Relaxed point defects in Ag2GeS2Se (Cc)

Each is one defect in a periodic cell, named by the atoms that it adds and removes. Nearby atoms may have rearranged, and its site needn't be the most stable one. Unless it was free, the lattice is the bulk crystal's, which may come from another functional.

Ag in place of one Se atom (Ag17Ge8S16Se7, charge +1), relaxed in r2SCAN+rVV10:
48
Lattice="0.027 -7.1335 -6.4908 0.027 7.1335 -6.4908 11.8559 0 0.0125" pbc="T T T"
S 5.956 0.992 -10.916
S 4.245 -2.193 -10.795
Se 7.99 -2.186 -10.61
S 10.141 1.467 -10.541
Ge 6.024 -1.136 -10.058
Ge 0.294 2.25 -10.071
Ag 7.841 2.48 -9.957
Ag 2.037 -1.72 -9.863
Ag 10.162 -0.84 -9.709
Ag 4.788 2.821 -9.646
Ag 2.392 1.074 -9.255
S 5.882 -1.048 -7.709
S 11.791 -4.507 -7.596
S 11.594 2.652 -7.648
Se 7.892 -4.934 -7.365
S 3.962 2.015 -7.401
S 9.998 5.825 -7.352
S 10.006 -1.37 -7.267
Se 1.978 -1.227 -7.321
Se 7.834 2.196 -7.333
S 4.058 -4.887 -7.227
Ag 1.84 -6.024 -7.085
Se 1.961 5.697 -7.118
Ge 5.92 -5.963 -6.767
Ge 5.887 1.059 -6.814
Ag 4.323 4.396 -6.796
Ag 7.723 4.767 -6.752
Ag 7.726 -2.434 -6.667
Ge 11.859 -2.378 -6.711
Ge 11.753 4.695 -6.701
Ag 10.151 -6.155 -6.458
Ag 4.235 -2.526 -6.472
Ag 1.381 1.238 -6.495
Ag 10.107 0.965 -6.427
S 5.775 1.033 -4.473
S 0.142 -2.642 -4.445
S 11.708 4.578 -4.333
Se 7.902 -2.107 -4.08
S 4.036 -2.135 -4.02
S 9.961 1.344 -3.955
Se 1.94 1.434 -3.984
Ge 5.9 -1.066 -3.55
Ag 7.65 2.415 -3.494
Ge 11.766 2.456 -3.453
Ag 10.346 -1.071 -3.356
Ag 1.743 -1.095 -3.237
Ag 4.221 2.723 -3.19
S 5.826 -0.929 -1.204

Ge in place of one S atom (Ag16Ge9S15Se8, charge -2), loosely relaxed in r2SCAN+rVV10:
48
Lattice="0.027 -7.1335 -6.4908 0.027 7.1335 -6.4908 11.8559 0 0.0125" pbc="T T T"
S 5.908 1.026 -10.856
S 10.025 1.375 -10.827
Se 7.897 -2.174 -10.694
S 4.125 -2.198 -10.643
Se 1.939 1.451 -10.564
Ge 5.938 -1.14 -10.011
Ag 1.907 -1.082 -9.948
Ge 11.749 2.42 -9.927
Ag 10.085 -0.85 -9.804
Ag 7.82 2.278 -9.78
Ag 4.22 2.618 -9.631
S 5.882 -0.867 -7.763
S 0.218 -4.527 -7.699
Ge 11.323 2.354 -7.513
S 10.002 -1.56 -7.406
Se 8.844 2.28 -7.354
Se 1.908 5.682 -7.358
S 4.118 -4.973 -7.283
Se 7.863 -4.87 -7.307
Se 2.053 -1.378 -7.315
S 10.07 5.961 -7.343
S 3.804 2.061 -7.248
Ge 5.985 1.523 -6.994
Ag 7.899 4.671 -6.866
Ag 10.284 -5.943 -6.774
Ge 0.061 -2.449 -6.809
Ge 11.742 4.637 -6.771
Ge 5.949 -6.025 -6.715
Ag 4.2 4.428 -6.661
Ag 1.891 -6.106 -6.63
Ag 4.408 -2.587 -6.551
Ag 7.561 -2.328 -6.609
Ag 1.403 1.06 -6.598
Ag 10.435 0.347 -5.933
S 11.826 -2.602 -4.493
S 5.892 0.961 -4.457
S 11.816 4.674 -4.354
S 4.116 -2.193 -4.065
Se 2.011 1.433 -4.054
Se 7.866 -2.242 -4.013
S 9.989 1.509 -3.808
Ag 1.782 -1.149 -3.491
Ge 5.92 -1.067 -3.497
Ge 0.046 2.547 -3.53
Ag 10.226 -0.994 -3.364
Ag 7.532 2.499 -3.419
Ag 4.394 2.622 -3.254
S 5.887 -1.026 -1.118

Ge in place of one Se atom (Ag16Ge9S16Se7, charge -2), loosely relaxed in r2SCAN+rVV10:
48
Lattice="0.027 -7.1335 -6.4908 0.027 7.1335 -6.4908 11.8559 0 0.0125" pbc="T T T"
S 6.029 0.941 -10.887
S 4.17 -2.267 -10.591
Se 7.974 -2.236 -10.49
Ge 2.315 1.129 -10.544
S 9.981 1.477 -10.543
Ge 0.25 2.166 -10.434
Ge 5.973 -1.183 -10.001
Ag 1.864 -1.194 -9.861
Ag 7.722 2.53 -9.889
Ag 4.181 2.591 -9.886
Ag 10.227 -0.842 -9.777
S 11.705 -4.475 -7.731
S 5.841 -0.966 -7.661
S 0.086 2.699 -7.674
S 4.115 2.234 -7.376
Se 7.913 -4.939 -7.299
S 10.05 -1.27 -7.308
Se 7.979 2.133 -7.321
S 10.049 5.761 -7.285
Se 1.886 5.931 -7.345
S 4.074 -5.064 -7.239
Se 2.043 -1.423 -7.25
Ag 7.772 -2.365 -6.762
Ge 5.937 1.197 -6.782
Ge 5.956 -6.046 -6.738
Ge 11.854 -2.389 -6.741
Ag 1.799 1.156 -6.707
Ge 11.878 4.672 -6.685
Ag 4.07 4.626 -6.639
Ag 7.843 4.656 -6.624
Ag 10.236 -6.182 -6.479
Ag 4.339 -2.698 -6.462
Ag 10.482 1.082 -6.55
Ag 1.494 -5.825 -6.429
S 11.74 -2.658 -4.485
S 5.808 1.036 -4.434
S 11.822 4.614 -4.341
Se 7.876 -2.115 -4.123
S 9.981 1.323 -4.084
S 4.067 -2.16 -4.002
Se 1.937 1.371 -4.05
Ge 11.791 2.451 -3.553
Ag 1.667 -1.222 -3.488
Ge 5.897 -1.08 -3.487
Ag 7.705 2.328 -3.43
Ag 10.228 -1.031 -3.266
Ag 4.214 2.588 -3.154
S 5.953 -1.041 -1.095

Ge in place of one Se atom (Ag16Ge9S16Se7, charge -1, atomic moments summing to 0.6 μB), relaxed in r2SCAN+rVV10:
48
Lattice="0.027 -7.1335 -6.4908 0.027 7.1335 -6.4908 11.8559 0 0.0125" pbc="T T T"
S 6.01 0.978 -10.87
S 4.236 -2.291 -10.609
S 10.03 1.474 -10.611
Se 8.001 -2.18 -10.544
Ge 2.382 1.231 -10.418
Ge 0.248 2.25 -10.411
Ag 1.965 -1.252 -10.062
Ge 6.007 -1.15 -10.003
Ag 7.785 2.474 -9.851
Ag 10.242 -0.819 -9.784
Ag 4.362 2.68 -9.713
S 11.836 -4.524 -7.693
S 5.859 -0.993 -7.656
S 11.786 2.631 -7.679
Se 1.984 -1.308 -7.415
Se 1.896 5.812 -7.372
Se 7.845 -4.908 -7.313
S 10.015 -1.326 -7.342
Se 7.952 2.142 -7.261
S 4.092 2.18 -7.268
S 10.03 5.761 -7.321
S 3.97 -5.071 -7.143
Ge 11.858 -2.386 -6.826
Ge 5.896 -6.011 -6.729
Ag 7.742 -2.368 -6.669
Ge 5.935 1.146 -6.736
Ag 1.709 1.21 -6.69
Ge 11.829 4.623 -6.74
Ag 7.789 4.693 -6.685
Ag 10.162 -6.15 -6.58
Ag 4.189 -2.642 -6.576
Ag 4.145 4.59 -6.639
Ag 10.376 0.99 -6.472
Ag 1.382 -6.125 -6.254
S 11.851 -2.629 -4.553
S 5.839 1.039 -4.376
S 11.796 4.602 -4.386
S 4.098 -2.157 -4.076
Se 7.911 -2.139 -4.058
Se 1.965 1.401 -4.07
S 10.009 1.348 -4.019
Ag 1.74 -1.164 -3.506
Ge 5.924 -1.085 -3.511
Ge 11.829 2.463 -3.522
Ag 7.732 2.419 -3.449
Ag 10.303 -1.032 -3.299
Ag 4.192 2.592 -3.062
S 5.897 -0.998 -1.149

Ge in place of one Ag atom (Ag15Ge9S16Se8, charge +3), relaxed in r2SCAN+rVV10:
48
Lattice="0.027 -7.1335 -6.4908 0.027 7.1335 -6.4908 11.8559 0 0.0125" pbc="T T T"
S 5.923 0.954 -10.901
Se 2.064 1.367 -10.752
S 4.124 -2.233 -10.562
S 10.05 1.431 -10.572
Se 7.951 -2.235 -10.515
Ge 0.097 2.373 -10.197
Ge 5.966 -1.168 -10.032
Ag 7.726 2.433 -9.965
Ag 1.982 -1.079 -9.91
Ag 4.274 2.57 -9.863
Ag 10.115 -0.888 -9.749
S 11.852 -4.445 -7.701
S 5.844 -1.068 -7.668
S 0.215 2.437 -7.507
S 4.099 -4.957 -7.321
Se 7.943 -5.007 -7.278
S 9.962 -1.282 -7.282
Se 2.014 -1.126 -7.254
S 3.956 2.08 -7.333
Se 7.714 2.266 -7.346
S 10.082 5.553 -7.349
Se 2.046 5.744 -7.327
Ag 1.788 -5.985 -6.903
Ge 5.934 -6.041 -6.752
Ag 7.717 -2.463 -6.675
Ge 11.775 -2.312 -6.722
Ge 5.912 0.972 -6.695
Ge 0.1 4.705 -6.657
Ag 10.178 -6.325 -6.558
Ag 10.039 1.144 -6.635
Ge 1.958 1.212 -6.561
Ag 7.736 4.802 -6.616
Ag 4.25 4.463 -6.534
Ag 4.426 -2.709 -6.383
S 11.808 -2.563 -4.411
S 5.866 0.95 -4.398
S 0.017 4.677 -4.329
Se 7.925 -2.174 -4.068
Se 1.959 1.405 -4.144
S 9.982 1.417 -4.107
S 4.058 -2.186 -3.998
Ge 5.934 -1.175 -3.484
Ge 11.729 2.556 -3.531
Ag 1.767 -1.163 -3.42
Ag 7.681 2.373 -3.38
Ag 10.164 -0.896 -3.264
Ag 4.401 2.607 -3.232
S 5.84 -1.02 -1.15

Ge in place of one Ag atom (Ag15Ge9S16Se8, charge +1), loosely relaxed in r2SCAN+rVV10:
48
Lattice="0.027 -7.1335 -6.4908 0.027 7.1335 -6.4908 11.8559 0 0.0125" pbc="T T T"
S 5.899 0.972 -10.94
S 10.008 1.451 -10.661
S 4.11 -2.194 -10.618
Se 7.938 -2.195 -10.592
Se 1.96 1.469 -10.346
Ge 5.953 -1.151 -10.065
Ge 11.778 2.546 -10.005
Ag 10.184 -0.877 -9.876
Ag 7.713 2.414 -9.942
Ag 1.894 -1.129 -9.844
Ag 4.394 2.625 -9.733
S 0.226 -4.517 -7.786
S 11.301 2.836 -7.77
S 5.866 -1.052 -7.698
S 4.068 -5.058 -7.351
S 10.108 -1.387 -7.418
Se 1.948 5.802 -7.411
Se 7.898 -4.944 -7.327
S 4.068 2.064 -7.29
Se 7.878 2.134 -7.321
Se 2.196 -1.468 -7.215
S 9.971 5.986 -7.246
Ge 1.77 1.074 -6.957
Ge 5.938 -6.06 -6.798
Ge 0.076 -2.427 -6.822
Ge 11.78 4.847 -6.813
Ag 7.77 -2.393 -6.705
Ge 5.949 1.018 -6.73
Ag 7.812 4.686 -6.725
Ag 10.358 -5.911 -6.633
Ag 4.144 4.482 -6.615
Ag 10.184 0.883 -6.492
Ag 1.821 -6.048 -6.425
Ag 4.588 -2.842 -6.397
S 11.788 -2.498 -4.477
S 5.894 0.968 -4.402
S 11.866 4.658 -4.449
Se 1.998 1.412 -4.333
Se 7.947 -2.181 -4.087
S 10.034 1.45 -4.077
S 4.11 -2.181 -4.04
Ge 0.026 2.516 -3.654
Ag 1.8 -1.087 -3.528
Ge 5.963 -1.148 -3.501
Ag 7.704 2.423 -3.434
Ag 4.259 2.613 -3.289
Ag 10.186 -0.895 -3.233
S 5.883 -1.06 -1.165

Ge in place of one Ag atom (Ag15Ge9S16Se8, charge +2, atomic moments summing to 0.7 μB), loosely relaxed in r2SCAN+rVV10:
48
Lattice="0.027 -7.1335 -6.4908 0.027 7.1335 -6.4908 11.8559 0 0.0125" pbc="T T T"
S 5.895 0.974 -10.907
S 4.108 -2.19 -10.584
Se 2.011 1.394 -10.578
S 10.032 1.429 -10.561
Se 7.948 -2.204 -10.529
Ge 5.957 -1.15 -10.039
Ge 11.883 2.445 -10.048
Ag 7.72 2.405 -9.94
Ag 1.906 -1.101 -9.848
Ag 10.19 -0.916 -9.782
Ag 4.267 2.584 -9.763
S 11.873 -4.508 -7.72
S 5.848 -1.064 -7.669
S 11.874 2.634 -7.647
S 4.078 -5.007 -7.336
Se 7.908 -4.97 -7.315
S 10.052 -1.312 -7.309
S 4.013 2.05 -7.28
Se 7.78 2.205 -7.323
S 10.005 5.741 -7.308
Se 2.003 5.799 -7.347
Se 2.109 -1.404 -7.234
Ge 5.93 -6.045 -6.761
Ag 1.772 -5.965 -6.689
Ag 7.759 -2.416 -6.695
Ge 11.842 -2.404 -6.739
Ge 5.928 0.983 -6.691
Ge 11.873 4.788 -6.74
Ge 1.913 1.1 -6.648
Ag 10.151 1.093 -6.643
Ag 4.18 4.454 -6.556
Ag 7.712 4.739 -6.634
Ag 10.204 -6.158 -6.537
Ag 4.446 -2.771 -6.393
S 11.803 -2.55 -4.413
S 5.864 0.947 -4.383
S 0.022 4.64 -4.403
Se 2.006 1.416 -4.153
Se 7.919 -2.198 -4.074
S 10.018 1.405 -4.137
S 4.083 -2.199 -4.014
Ge 11.794 2.517 -3.571
Ge 5.942 -1.174 -3.478
Ag 1.801 -1.144 -3.456
Ag 7.712 2.384 -3.432
Ag 10.146 -0.914 -3.267
Ag 4.402 2.661 -3.231
S 5.83 -1.035 -1.147
